Relaxed structures from a DFT study of an O vacancy in amorphous In-Ga-Zn oxide (In:Ga:Zn = 5:1:3)

They can include metastable forms and reference structures, such as a clean host or a free molecule. Learned potentials proposed many of the starting structures, and made any amorphous part.

A periodic cell (Ga8In40O95Zn24, charge +2), relaxed in r2SCAN:
167
Lattice="12.9606 0 0 0 12.9606 0 0 0 12.9606" pbc="T T T"
O 1.884 9.02 0.019
O 10.605 2.235 0.14
In 11.401 0.28 0.329
O 7.101 2.123 0.299
Zn 8.104 11.562 0.308
In 6.373 4.028 0.499
O 1.912 4.875 0.519
In 2.297 6.976 0.455
O 4.448 10.462 0.529
O 4.608 5.223 0.723
Zn 11.319 3.922 0.819
O 9.035 9.834 0.818
O 6.697 7.659 0.897
O 0.449 0.775 0.991
Ga 3.43 3.68 1.022
O 10.585 5.737 1.14
O 6.512 12.477 1.077
O 9.826 12.315 1.345
Zn 0.543 11.849 1.512
O 11.753 9.091 1.607
Zn 3.008 9.642 1.656
O 0.645 6.912 1.819
Ga 10.439 10.514 1.93
Zn 11.64 7.142 2.028
O 5.008 2.986 2.073
O 3.538 7.626 2.084
In 6.146 1.229 2.234
Zn 5.407 11.272 2.191
O 12.519 3.433 2.281
O 7.206 4.912 2.32
In 5.409 6.401 2.341
In 0.947 4.928 2.435
In 7.851 8.768 2.426
Zn 0.959 1.839 2.526
Zn 9.144 5.466 2.499
O 2.385 3.274 2.578
O 1.558 10.696 2.611
Zn 9.465 0.689 2.709
O 11.953 11.383 2.813
O 11.232 1.248 3.337
O 7.936 1.752 3.251
O 4.003 10.316 3.327
O 4.764 0.047 3.374
O 8.862 7.145 3.434
O 9.497 9.902 3.43
O 6.768 10.404 3.369
In 12.865 9.509 3.539
O 6.202 7.727 3.739
Ga 11.54 2.967 3.829
Zn 7.197 3.575 3.769
O 10.142 4.169 3.876
In 2.642 7.194 3.908
In 2.801 11.962 3.908
O 1.316 0.569 3.973
In 4.012 3.422 4.03
O 11.732 7.623 3.959
O 4.282 5.54 4.077
O 1.257 5.677 4.324
O 9.476 12.584 4.501
In 11.541 12.405 4.568
In 5.243 9.382 4.701
O 5.767 2.48 4.793
O 1.186 8.419 4.806
In 10.068 8.394 4.874
In 8.188 11.003 4.859
Zn 8.41 1.134 5.15
O 12.82 2.95 5.171
In 7.495 6.853 5.205
O 11.599 10.149 5.315
O 7.476 4.731 5.358
In 5.234 0.331 5.483
O 2.625 3.048 5.516
Zn 12.786 6.987 5.475
O 3.789 8.032 5.477
O 8.109 8.949 5.52
Ga 0.877 1.442 5.578
In 9.583 4.526 5.824
O 3.413 12.347 5.827
O 7.201 12.696 5.853
In 1.217 4.497 6.065
O 12.456 0.227 6.214
O 9.48 6.677 6.221
In 4.462 6.119 6.277
O 8.68 2.522 6.385
O 12.305 5.43 6.482
O 5.639 10.322 6.492
O 1.296 10.598 6.66
In 6.527 3.217 6.814
In 2.104 8.548 6.801
O 2.405 6.217 6.931
O 6.215 7.108 6.878
Ga 12.511 10.08 6.929
O 4.741 4.247 7.059
O 1.798 1.381 7.189
Zn 7.276 9.448 7.189
O 5.211 1.461 7.266
Zn 3.552 2.64 7.267
O 8.772 10.769 7.31
O 12.949 8.311 7.4
In 2.066 12.274 7.525
Zn 7.933 12.48 7.722
O 9.956 4.408 7.858
Zn 11.672 0.049 8.024
O 11.594 10.999 8.249
O 1.158 4.059 8.315
In 12.031 4.547 8.358
In 9.622 6.555 8.359
O 9.661 0.356 8.543
In 9.349 2.439 8.488
O 3.225 8.913 8.475
In 4.766 10.324 8.45
Ga 9.955 10.212 8.595
O 10.395 8.451 8.709
O 7.263 2.889 8.786
O 11.774 2.506 8.932
O 3.582 11.986 8.891
In 2.447 5.672 8.983
In 6.222 7.17 9.022
O 6.585 9.22 8.986
O 6.492 12.087 8.97
O 0.512 12.926 9.035
In 1.169 2.025 9.136
In 4.945 0.608 9.157
O 3.371 2.139 9.309
O 7.885 5.963 9.283
O 4.447 6.213 9.354
In 12.406 8.042 9.522
O 11.302 6.061 9.628
O 1.3 7.117 9.937
Zn 7.223 10.788 10.174
O 9.312 10.672 10.292
In 7.505 4.206 10.371
Zn 9.651 12.646 10.44
In 2.501 8.749 10.508
O 0.574 9.814 10.503
O 9.342 2.929 10.644
O 4.283 9.932 10.743
In 0.214 11.869 10.802
Zn 3.883 3.018 10.943
O 2.819 4.759 10.878
In 11.482 2.537 11.043
O 11.422 0.313 11.143
O 4.957 0.352 11.242
O 0.706 2.412 11.179
Ga 4.507 5.822 11.21
O 5.527 4.159 11.295
O 6.145 7.092 11.261
O 11.864 7.927 11.604
O 8.384 0.074 11.842
Zn 1.123 4.279 11.777
In 10.809 6.2 11.831
O 9.131 7.46 11.81
Zn 9.026 9.367 11.825
In 3.834 11.663 11.795
O 3.679 7.388 11.907
O 1.959 12.425 11.863
O 12.044 4.472 11.967
O 7.105 10.131 11.951
Zn 6.501 0.512 12.248
Zn 8.808 1.978 12.343
In 5.402 8.891 12.3
O 7.951 4.962 12.361
Ga 7.572 6.766 12.397
Zn 1.743 1.276 12.479
O 3.278 2.401 12.698
In 12.829 9.3 12.714
O 12.411 11.35 12.832

A periodic cell (Ga8In40O95Zn24, charge +2), relaxed in HSE06:
167
Lattice="12.9606 0 0 0 12.9606 0 0 0 12.9606" pbc="T T T"
O 10.619 2.225 0.126
O 1.869 9.008 0.076
In 11.417 0.275 0.3
O 7.093 2.14 0.28
Zn 8.109 11.578 0.309
In 6.377 4.035 0.498
O 1.932 4.879 0.514
In 2.3 6.98 0.474
O 4.445 10.453 0.528
Zn 11.329 3.919 0.813
O 4.627 5.21 0.756
O 9.023 9.852 0.824
O 6.702 7.657 0.902
O 0.45 0.773 0.998
Ga 3.442 3.679 1.022
O 10.584 5.734 1.135
O 6.509 12.489 1.079
O 9.86 12.323 1.339
Zn 0.523 11.848 1.543
O 11.763 9.109 1.598
Zn 2.998 9.646 1.675
O 0.631 6.867 1.8
Ga 10.438 10.513 1.93
Zn 11.648 7.154 2.006
O 5.012 2.973 2.086
O 3.528 7.604 2.112
In 6.14 1.227 2.23
Zn 5.404 11.274 2.191
O 12.519 3.432 2.292
O 7.207 4.909 2.314
In 0.958 4.912 2.421
In 5.413 6.399 2.351
In 7.849 8.764 2.419
Zn 0.966 1.833 2.539
Zn 9.147 5.475 2.502
O 2.396 3.278 2.577
Zn 9.47 0.695 2.707
O 1.553 10.711 2.651
O 11.942 11.373 2.84
O 7.92 1.748 3.242
O 4.001 10.326 3.334
O 4.774 0.053 3.382
O 11.209 1.255 3.396
O 8.848 7.153 3.435
O 9.49 9.899 3.422
O 6.761 10.379 3.354
In 12.862 9.516 3.556
O 6.197 7.719 3.747
Ga 11.548 2.975 3.845
Zn 7.178 3.577 3.767
O 10.158 4.178 3.904
In 2.652 7.171 3.931
O 11.717 7.639 3.943
In 2.811 11.969 3.922
O 1.335 0.575 3.991
In 4.016 3.429 4.027
O 4.299 5.536 4.093
O 1.272 5.654 4.309
O 9.435 12.567 4.488
In 11.482 12.378 4.579
In 5.224 9.365 4.689
O 5.76 2.491 4.813
O 1.177 8.395 4.801
In 8.154 10.993 4.834
In 10.059 8.398 4.86
Zn 8.377 1.128 5.141
O 12.848 2.946 5.166
In 7.496 6.863 5.208
O 11.594 10.133 5.324
O 7.469 4.744 5.352
Zn 12.797 6.932 5.394
In 5.23 0.357 5.487
O 3.779 8.024 5.482
O 8.12 8.956 5.513
Ga 0.807 1.396 5.588
O 2.697 3.107 5.559
In 9.543 4.521 5.824
O 3.43 12.355 5.826
O 7.181 12.677 5.846
In 1.244 4.486 6.068
O 12.393 0.213 6.207
O 9.477 6.676 6.222
In 4.469 6.111 6.282
O 8.655 2.518 6.386
O 12.358 5.431 6.488
O 5.625 10.289 6.472
O 1.289 10.614 6.641
In 6.531 3.221 6.825
In 2.085 8.546 6.795
O 2.422 6.212 6.93
O 6.218 7.1 6.874
Ga 12.514 10.085 6.935
O 4.789 4.279 7.122
O 1.767 1.371 7.165
Zn 7.266 9.454 7.181
O 5.229 1.461 7.285
Zn 3.584 2.665 7.29
O 8.763 10.752 7.337
O 0.008 8.345 7.444
In 2.073 12.276 7.51
Zn 7.926 12.466 7.722
O 9.977 4.405 7.834
Zn 11.661 0.035 8.04
O 11.582 10.993 8.248
O 1.166 4.059 8.319
In 12.045 4.55 8.345
In 9.64 6.551 8.352
In 4.757 10.311 8.421
O 9.649 0.378 8.548
In 9.348 2.454 8.489
O 3.201 8.94 8.455
Ga 9.954 10.197 8.606
O 10.401 8.44 8.729
O 7.29 2.937 8.783
O 11.784 2.528 8.938
O 3.584 11.967 8.854
In 2.444 5.682 8.973
In 6.228 7.161 9.012
O 6.551 9.207 8.973
O 6.479 12.075 8.965
O 0.52 12.924 9.035
In 1.167 2.023 9.121
In 4.925 0.575 9.152
O 3.365 2.121 9.303
O 7.902 5.984 9.286
O 4.43 6.27 9.354
In 12.415 8.038 9.526
O 11.312 6.054 9.616
O 1.311 7.126 9.923
Zn 7.214 10.761 10.158
O 9.304 10.667 10.293
In 7.506 4.23 10.37
Zn 9.651 12.641 10.441
In 2.508 8.744 10.479
O 0.594 9.817 10.529
O 9.35 2.941 10.638
O 4.257 9.928 10.75
In 0.247 11.871 10.803
Zn 3.879 3.038 10.927
O 2.821 4.772 10.855
In 11.487 2.541 11.036
O 11.435 0.309 11.132
O 4.963 0.315 11.229
O 0.707 2.413 11.164
Ga 4.5 5.842 11.191
O 5.522 4.19 11.279
O 6.144 7.108 11.259
O 11.896 7.917 11.605
O 8.385 0.078 11.846
Zn 1.136 4.273 11.775
In 10.828 6.209 11.83
O 9.144 7.45 11.838
Zn 9.005 9.361 11.834
In 3.838 11.65 11.809
O 1.982 12.434 11.845
O 3.672 7.389 11.921
O 7.091 10.117 11.943
O 12.038 4.473 11.961
Zn 6.498 0.521 12.246
Zn 8.813 1.982 12.332
In 5.391 8.892 12.287
O 7.928 4.969 12.35
Ga 7.567 6.772 12.394
Zn 1.746 1.278 12.474
O 3.279 2.417 12.69
In 12.839 9.308 12.707
O 12.437 11.355 12.829

A periodic cell (Ga8In40O95Zn24, charge +2), relaxed in r2SCAN:
167
Lattice="12.9606 0 0 0 12.9606 0 0 0 12.9606" pbc="T T T"
O 10.573 2.238 0.067
In 11.37 0.286 0.262
O 7.106 2.145 0.274
Zn 8.046 11.6 0.275
In 6.343 4.019 0.444
In 2.27 6.964 0.393
O 1.877 4.869 0.459
O 4.419 10.473 0.476
O 4.575 5.21 0.669
Zn 11.291 3.918 0.759
O 6.653 7.665 0.823
O 8.97 9.857 0.772
O 0.416 0.769 0.922
Ga 3.399 3.659 0.966
O 10.557 5.738 1.081
O 6.474 12.534 1.113
O 9.808 12.312 1.285
O 11.711 9.089 1.546
Zn 0.502 11.844 1.452
Zn 2.979 9.633 1.59
O 0.63 6.92 1.777
Ga 10.408 10.517 1.866
O 4.957 2.95 1.993
Zn 11.621 7.136 1.974
O 3.505 7.625 2.023
O 12.491 3.447 2.221
O 7.183 4.947 2.238
Zn 5.378 11.274 2.155
In 5.368 6.395 2.276
In 6.105 1.238 2.389
In 0.931 4.929 2.385
Zn 9.125 5.486 2.443
In 7.814 8.76 2.362
Zn 0.911 1.845 2.455
O 2.352 3.27 2.522
O 1.523 10.679 2.534
Zn 9.47 0.705 2.634
O 11.928 11.372 2.768
O 7.981 1.789 3.192
O 11.245 1.259 3.252
O 3.968 10.299 3.265
O 6.743 10.398 3.322
O 8.829 7.156 3.391
O 9.477 9.888 3.366
In 12.822 9.499 3.49
O 4.779 12.929 3.492
Zn 7.213 3.645 3.699
O 6.17 7.715 3.674
Ga 11.517 2.979 3.773
O 10.125 4.187 3.821
In 2.756 11.956 3.823
O 1.275 0.559 3.89
In 2.603 7.199 3.852
O 11.694 7.616 3.902
In 3.996 3.404 3.985
O 4.224 5.54 4.01
O 1.215 5.68 4.279
O 9.497 12.603 4.429
In 11.565 12.443 4.504
O 5.816 2.567 4.626
In 5.216 9.359 4.631
O 1.151 8.422 4.756
In 10.034 8.401 4.833
In 8.22 11.013 4.758
Zn 8.393 1.15 5.065
O 12.78 2.931 5.124
In 7.466 6.87 5.163
O 7.489 4.766 5.32
O 11.545 10.122 5.274
O 2.54 2.988 5.412
Zn 12.736 6.98 5.429
O 3.759 8.036 5.428
Ga 0.918 1.463 5.503
O 8.033 8.981 5.462
In 5.205 12.779 5.656
In 9.584 4.556 5.774
O 3.227 12.247 5.788
O 7.263 12.676 5.807
In 1.172 4.483 6.003
O 12.492 0.208 6.167
In 4.427 6.092 6.205
O 9.459 6.721 6.183
O 8.672 2.522 6.319
O 12.235 5.396 6.404
O 5.535 10.501 6.378
In 6.487 3.141 6.674
O 1.222 10.534 6.704
O 6.145 7.139 6.802
In 2.055 8.523 6.758
O 4.689 4.176 6.899
O 2.372 6.2 6.864
Ga 12.436 10.03 6.897
O 5.17 1.355 7.125
Zn 3.528 2.556 7.147
Zn 7.21 9.555 7.111
O 1.786 1.373 7.152
O 12.876 8.246 7.335
O 8.764 10.759 7.276
In 1.954 12.251 7.508
Zn 7.978 12.496 7.682
O 9.905 4.424 7.814
Zn 11.642 0.047 7.959
O 1.116 4.062 8.246
O 11.555 10.992 8.214
In 11.986 4.545 8.3
In 9.581 6.565 8.321
In 9.299 2.448 8.417
O 3.196 8.874 8.428
In 4.684 10.324 8.427
O 9.65 0.366 8.502
Ga 9.921 10.209 8.58
O 7.191 2.872 8.689
O 10.358 8.451 8.712
O 3.552 12.014 8.813
O 11.736 2.509 8.866
In 2.416 5.662 8.918
In 6.175 7.192 8.942
O 6.507 9.256 8.884
O 6.478 12.114 8.878
O 0.463 12.939 8.998
In 4.936 0.63 9.101
In 1.15 2.038 9.077
O 3.369 2.145 9.238
O 7.83 5.975 9.215
O 4.433 6.165 9.266
In 12.369 8.015 9.481
O 11.26 6.05 9.581
O 1.274 7.112 9.864
Zn 7.165 10.839 10.125
In 7.446 4.2 10.281
O 9.255 10.688 10.256
O 0.522 9.804 10.447
Zn 9.597 12.661 10.409
In 2.45 8.745 10.472
O 9.289 2.928 10.565
O 4.227 9.939 10.689
In 0.162 11.86 10.749
O 2.78 4.758 10.814
Zn 3.847 3.021 10.88
In 11.44 2.539 10.972
O 11.382 0.313 11.083
O 0.67 2.414 11.11
Ga 4.477 5.817 11.132
O 4.954 0.334 11.187
O 5.489 4.157 11.233
O 6.107 7.115 11.177
O 11.884 7.871 11.574
Zn 1.083 4.279 11.72
In 3.801 11.675 11.747
O 8.315 0.077 11.801
In 10.758 6.192 11.785
O 3.649 7.376 11.839
O 9.096 7.479 11.764
Zn 8.951 9.387 11.783
O 1.919 12.418 11.794
O 12.003 4.465 11.905
O 7.042 10.154 11.888
In 5.359 8.893 12.243
Zn 6.421 0.572 12.299
Zn 8.767 1.986 12.275
O 7.907 4.969 12.271
Ga 7.529 6.767 12.317
Zn 1.701 1.271 12.408
O 3.232 2.397 12.625
In 12.795 9.293 12.663
O 12.368 11.342 12.775
O 1.858 9.009 12.9

A periodic cell (Ga8In40O95Zn24, charge +2), relaxed in HSE06:
167
Lattice="12.9606 0 0 0 12.9606 0 0 0 12.9606" pbc="T T T"
O 10.589 2.232 0.05
In 11.386 0.285 0.237
O 7.1 2.168 0.226
Zn 8.059 11.619 0.279
In 6.35 4.026 0.447
In 2.276 6.964 0.408
O 1.901 4.872 0.453
O 4.415 10.458 0.474
O 4.596 5.191 0.715
Zn 11.301 3.919 0.753
O 6.656 7.664 0.826
O 8.964 9.877 0.778
O 0.415 0.767 0.928
Ga 3.414 3.654 0.969
O 10.556 5.738 1.079
O 6.47 12.545 1.115
O 9.844 12.325 1.285
O 11.723 9.11 1.541
Zn 0.482 11.842 1.48
Zn 2.968 9.631 1.603
O 0.614 6.878 1.746
Ga 10.411 10.521 1.869
O 4.962 2.926 2.008
Zn 11.628 7.149 1.959
O 3.491 7.605 2.049
Zn 5.378 11.267 2.149
O 12.492 3.452 2.233
O 7.184 4.943 2.238
In 5.372 6.393 2.292
In 6.088 1.222 2.394
In 0.944 4.918 2.369
Zn 9.127 5.494 2.449
In 7.814 8.758 2.353
Zn 0.917 1.844 2.462
O 2.363 3.275 2.518
Zn 9.472 0.716 2.637
O 1.518 10.69 2.566
O 11.921 11.368 2.801
O 7.951 1.777 3.186
O 11.223 1.275 3.299
O 3.967 10.308 3.267
O 6.74 10.375 3.307
O 8.815 7.168 3.39
O 9.471 9.887 3.359
In 12.816 9.507 3.51
O 4.788 12.924 3.51
Zn 7.179 3.647 3.701
O 6.163 7.713 3.682
Ga 11.527 2.994 3.791
O 10.133 4.193 3.85
In 2.761 11.958 3.836
O 1.304 0.572 3.9
In 2.615 7.18 3.877
O 11.684 7.63 3.892
In 3.993 3.407 3.987
O 4.24 5.533 4.032
O 1.236 5.662 4.259
O 9.467 12.593 4.423
In 11.522 12.444 4.512
In 5.198 9.351 4.621
O 5.799 2.583 4.653
O 1.147 8.404 4.75
In 8.199 11.004 4.729
In 10.027 8.402 4.822
Zn 8.351 1.142 5.06
O 12.803 2.937 5.123
In 7.465 6.886 5.166
O 7.468 4.786 5.312
O 11.535 10.1 5.283
O 2.57 3.01 5.432
Zn 12.745 6.954 5.382
O 3.753 8.034 5.434
Ga 0.892 1.448 5.509
O 8.047 8.991 5.46
In 5.199 12.777 5.67
In 9.525 4.546 5.772
O 3.234 12.24 5.789
O 7.249 12.645 5.802
In 1.198 4.483 6
O 12.459 0.21 6.153
In 4.433 6.085 6.214
O 9.454 6.716 6.181
O 8.627 2.52 6.321
O 12.297 5.409 6.417
O 5.519 10.48 6.364
In 6.47 3.143 6.689
In 2.04 8.53 6.75
O 1.212 10.547 6.681
O 6.146 7.127 6.799
O 4.702 4.191 6.947
O 2.388 6.2 6.858
Ga 12.434 10.031 6.899
O 5.175 1.343 7.143
O 1.77 1.361 7.144
Zn 7.198 9.575 7.102
Zn 3.536 2.558 7.16
O 8.756 10.746 7.309
O 12.894 8.271 7.364
In 1.955 12.246 7.498
Zn 7.977 12.486 7.687
O 9.931 4.413 7.782
Zn 11.641 0.037 7.963
O 1.133 4.061 8.246
O 11.544 10.989 8.208
In 12.005 4.545 8.283
In 9.603 6.556 8.309
In 9.285 2.465 8.416
O 3.16 8.897 8.419
In 4.668 10.301 8.409
O 9.643 0.394 8.502
Ga 9.924 10.193 8.592
O 7.208 2.922 8.689
O 10.367 8.438 8.72
O 3.552 11.988 8.78
O 11.764 2.53 8.877
In 2.412 5.675 8.905
In 6.19 7.185 8.931
O 6.476 9.246 8.87
O 6.472 12.111 8.879
O 0.473 12.933 8.998
In 4.91 0.592 9.104
In 1.147 2.037 9.069
O 3.364 2.119 9.244
O 7.851 5.991 9.212
O 4.42 6.218 9.254
In 12.377 8.01 9.481
O 11.272 6.041 9.565
O 1.28 7.117 9.859
Zn 7.162 10.816 10.11
In 7.446 4.224 10.283
O 9.255 10.682 10.26
Zn 9.606 12.656 10.406
In 2.448 8.739 10.461
O 0.535 9.809 10.464
O 9.3 2.943 10.552
O 4.201 9.93 10.695
O 2.783 4.775 10.788
In 0.191 11.862 10.752
Zn 3.844 3.044 10.867
In 11.448 2.546 10.964
O 11.398 0.31 11.075
O 0.674 2.417 11.103
Ga 4.472 5.837 11.102
O 4.962 0.287 11.181
O 5.482 4.193 11.216
O 6.111 7.13 11.169
O 11.893 7.877 11.568
Zn 1.099 4.276 11.718
O 8.326 0.079 11.803
In 10.778 6.203 11.783
O 9.107 7.469 11.79
Zn 8.938 9.38 11.794
In 3.803 11.656 11.762
O 1.939 12.423 11.782
O 11.999 4.471 11.899
O 3.65 7.372 11.854
O 7.032 10.137 11.879
In 5.354 8.892 12.229
Zn 6.425 0.576 12.291
Zn 8.777 1.993 12.258
O 7.883 4.977 12.263
Ga 7.524 6.774 12.316
Zn 1.707 1.272 12.403
O 3.236 2.411 12.618
In 12.801 9.298 12.656
O 12.391 11.345 12.774
O 1.845 8.991 12.928

A periodic cell (Ga8In40O95Zn24, charge +2), relaxed in r2SCAN:
167
Lattice="12.9606 0 0 0 12.9606 0 0 0 12.9606" pbc="T T T"
O 10.516 2.231 0.102
In 11.424 0.334 0.384
In 6.511 4.066 0.44
In 2.272 6.96 0.407
Zn 7.987 11.739 0.402
O 2.014 4.803 0.467
O 4.433 10.529 0.544
Zn 11.328 3.885 0.795
O 6.646 7.717 0.81
O 8.922 9.918 0.817
Ga 3.58 3.534 0.95
O 4.688 5.083 0.89
O 0.506 0.769 0.983
O 10.6 5.713 1.111
O 6.457 12.759 1.228
O 5.28 2.485 1.344
O 9.806 12.342 1.314
Zn 0.548 11.818 1.487
O 11.695 9.057 1.586
Zn 2.995 9.624 1.63
O 0.651 6.837 1.775
Ga 10.397 10.52 1.877
Zn 11.675 7.093 2.021
O 3.507 7.615 2.041
O 12.609 3.396 2.23
O 7.268 4.937 2.248
Zn 5.384 11.322 2.195
In 5.395 6.445 2.297
In 1.077 4.859 2.357
Zn 9.178 5.508 2.445
In 7.827 8.792 2.367
Zn 1.076 1.808 2.521
O 2.628 3.181 2.555
O 1.526 10.652 2.61
Zn 9.461 0.704 2.672
In 6.033 1.212 2.823
O 11.933 11.363 2.765
O 11.266 1.24 3.205
O 8.018 1.801 3.277
O 3.975 10.264 3.31
O 6.763 10.448 3.338
O 8.841 7.16 3.405
O 9.487 9.889 3.396
In 12.816 9.473 3.511
Ga 11.562 2.951 3.749
Zn 7.353 3.666 3.71
O 6.216 7.758 3.676
O 4.761 12.809 3.699
O 10.162 4.159 3.814
In 2.644 7.214 3.907
O 1.283 0.523 3.973
O 11.714 7.578 3.959
In 2.734 11.87 3.967
O 4.305 5.667 4.089
O 1.411 5.554 4.239
In 3.917 3.627 4.298
O 5.745 2.67 4.403
In 11.609 12.444 4.492
O 9.536 12.589 4.459
In 5.269 9.383 4.671
O 1.158 8.389 4.788
In 10.032 8.393 4.847
In 8.245 11.006 4.802
Zn 8.493 1.104 5.156
O 12.723 2.91 5.178
In 7.485 6.848 5.16
O 7.542 4.734 5.343
O 11.55 10.102 5.266
O 2.404 2.939 5.488
O 3.788 8.1 5.496
O 8.032 8.983 5.497
Ga 0.895 1.449 5.58
Zn 12.689 7.094 5.602
In 9.67 4.577 5.772
In 5.224 12.616 5.849
O 3.229 12.164 5.918
O 7.307 12.662 5.87
In 1.087 4.505 6.007
O 12.451 0.225 6.185
O 9.459 6.71 6.21
In 4.416 6.177 6.334
O 8.633 2.52 6.354
O 12.182 5.42 6.419
O 5.586 10.497 6.444
O 4.632 4.117 6.6
In 6.504 3.147 6.679
O 1.191 10.576 6.663
O 2.337 6.247 6.848
O 6.216 7.048 6.816
In 2.08 8.608 6.783
Ga 12.423 10.039 6.896
O 5.176 1.393 7.079
O 1.789 1.302 7.224
Zn 3.485 2.495 7.166
Zn 7.278 9.542 7.194
O 12.884 8.259 7.343
O 8.822 10.735 7.349
In 1.998 12.18 7.642
O 9.927 4.378 7.806
Zn 8.05 12.451 7.769
Zn 11.664 0.015 7.976
O 1.118 4.076 8.22
O 11.572 10.974 8.215
In 11.981 4.527 8.337
In 9.261 2.43 8.43
In 9.549 6.503 8.369
O 9.713 0.369 8.545
O 3.132 9.069 8.478
In 4.798 10.345 8.595
O 7.122 2.823 8.723
O 10.364 8.392 8.69
Ga 9.957 10.17 8.672
O 11.852 2.491 8.892
In 2.337 5.717 8.891
O 6.51 9.186 8.88
O 3.661 12.078 8.889
O 6.516 12.239 8.931
In 6.264 7.155 8.952
In 5 0.752 9.14
In 1.119 2.034 9.095
O 4.394 6.251 9.126
O 0.478 12.9 9.057
O 3.418 2.2 9.247
O 7.832 5.849 9.291
In 12.324 8.004 9.532
O 11.24 6.015 9.623
O 1.262 7.187 9.829
In 7.415 4.037 10.433
O 9.687 10.654 10.411
Zn 9.808 12.576 10.442
O 9.405 2.93 10.495
In 2.416 8.797 10.509
O 0.469 9.806 10.514
Zn 3.826 3.203 10.837
O 2.715 4.862 10.776
O 4.203 9.961 10.764
In 0.142 11.857 10.823
Zn 6.931 11.901 10.778
In 11.481 2.562 10.998
Ga 4.449 5.96 11.009
O 0.717 2.458 11.132
O 11.484 0.37 11.192
O 5.406 4.378 11.206
O 6.1 7.231 11.152
O 5.225 0.139 11.255
O 11.996 7.74 11.647
O 8.386 12.896 11.734
Zn 1.076 4.332 11.755
In 10.693 6.189 11.84
O 9.114 7.614 11.78
Zn 8.881 9.547 11.771
In 3.793 11.699 11.806
O 1.928 12.439 11.814
O 3.633 7.405 11.852
O 7.02 10.358 11.93
O 12.011 4.466 11.954
Zn 8.815 1.799 12.097
O 7.066 2.501 12.147
O 8.003 5.104 12.278
Ga 7.542 6.867 12.265
In 5.423 8.995 12.251
Zn 1.7 1.299 12.408
O 3.303 2.353 12.525
In 12.761 9.279 12.693
Zn 5.786 1.159 12.797
O 12.382 11.346 12.854
O 1.843 9.021 12.954
